Relaxed structures from a DFT study of Hf on Ni's site in NiSi (Pnma)

They can include metastable forms and reference structures, such as a clean host or a free molecule. Learned potentials proposed many of the starting structures, and made any amorphous part.

A periodic cell (HfNi47Si48), relaxed in PBEsol:
96
Lattice="0 0 -11.022 0 -10.0772 -5.511 -10.1986 0 -5.511" pbc="T T T"
Ni -10.148 -9.247 -21.018
Si -9.289 -9.249 -18.799
Si -9.311 -5.894 -18.831
Ni -7.7 -7.553 -18.252
Ni -5.154 -7.526 -17.568
Si -6.749 -9.213 -17.006
Si -6.749 -5.874 -16.989
Si -3.482 -7.535 -16.068
Si -8.568 -4.228 -16.079
Si -8.568 -0.815 -16.079
Si -8.558 -7.54 -16.05
Ni -10.128 -9.229 -15.503
Ni -5.051 -9.191 -15.531
Ni -10.148 -5.873 -15.507
Ni -5.051 -5.768 -15.473
Ni -10.137 -2.521 -15.508
Ni -7.622 -2.522 -14.879
Ni -7.602 -9.207 -14.818
Ni -2.487 -9.207 -14.826
Ni -2.456 -5.977 -14.758
Ni -7.609 -5.87 -14.787
Si -6.008 -7.515 -14.273
Si -0.871 -7.582 -14.247
Si -6.04 -4.182 -14.136
Si -6.04 -0.861 -14.136
Si -4.189 -9.185 -13.372
Si -9.311 -9.226 -13.32
Si -9.289 -5.871 -13.288
Si -4.181 -5.883 -13.266
Si -9.278 -2.521 -13.313
Si -4.205 -2.521 -13.208
Ni -7.7 -7.567 -12.741
Ni -2.583 -7.566 -12.74
Ni -7.72 -4.201 -12.696
Ni -2.604 -4.198 -12.728
Ni -7.72 -0.841 -12.696
Ni -2.604 -0.845 -12.728
Ni -5.154 -7.594 -12.057
Ni -0.037 -7.548 -12.053
Ni -0.072 -4.207 -12.059
Ni -5.157 -4.227 -11.97
Ni -5.157 -0.816 -11.97
Si -6.749 -9.246 -11.478
Si -1.578 -9.208 -11.524
Si -6.749 -5.907 -11.495
Si -1.638 -5.88 -11.503
Si -6.737 -2.521 -11.464
Si -1.648 -2.521 -11.482
Si -3.482 -7.585 -10.557
Si -8.558 -7.58 -10.539
Si -8.569 -4.195 -10.505
Si -3.455 -4.209 -10.51
Si -8.569 -0.848 -10.505
Si -3.455 -0.834 -10.51
Ni -5.051 -9.352 -9.962
Ni -10.128 -5.891 -9.992
Ni -5.051 -5.929 -10.02
Ni -10.175 -2.521 -9.984
Ni -5.053 -2.521 -9.951
Ni -7.609 -9.25 -9.276
Ni -7.602 -5.913 -9.307
Ni -2.487 -5.913 -9.314
Ni -7.599 -2.521 -9.262
Ni -2.509 -2.521 -9.272
Ni -2.456 -9.143 -9.247
Si -6.008 -7.605 -8.762
Si -6.009 -4.249 -8.78
Si -0.899 -4.203 -8.756
Si -6.009 -0.794 -8.78
Si -0.899 -0.84 -8.757
Si -0.871 -7.538 -8.736
Si -4.189 -5.935 -7.861
Si -4.181 -9.237 -7.756
Si -9.311 -2.522 -7.786
Si -4.218 -2.521 -7.755
Ni -7.74 -4.278 -7.296
Ni -2.586 -4.23 -7.271
Ni -7.74 -0.765 -7.296
Ni -2.586 -0.813 -7.271
Ni -2.583 -7.554 -7.229
Ni -5.138 -4.313 -6.63
Ni -5.138 -0.73 -6.63
Ni -0.037 -7.572 -6.542
Ni -0.037 -4.19 -6.54
Ni -0.037 -0.853 -6.54
Si -6.935 -2.522 -6.195
Si -1.638 -9.241 -5.992
Si -1.578 -5.912 -6.013
Si -1.648 -2.521 -6.028
Si -3.277 -4.427 -5.093
Si -3.277 -0.617 -5.094
Hf -4.912 -2.522 -4.73
Ni -2.486 -2.521 -3.829
Si -0.924 -4.214 -3.235
Si -0.923 -0.829 -3.235
Ni -0.072 -0.836 -1.037
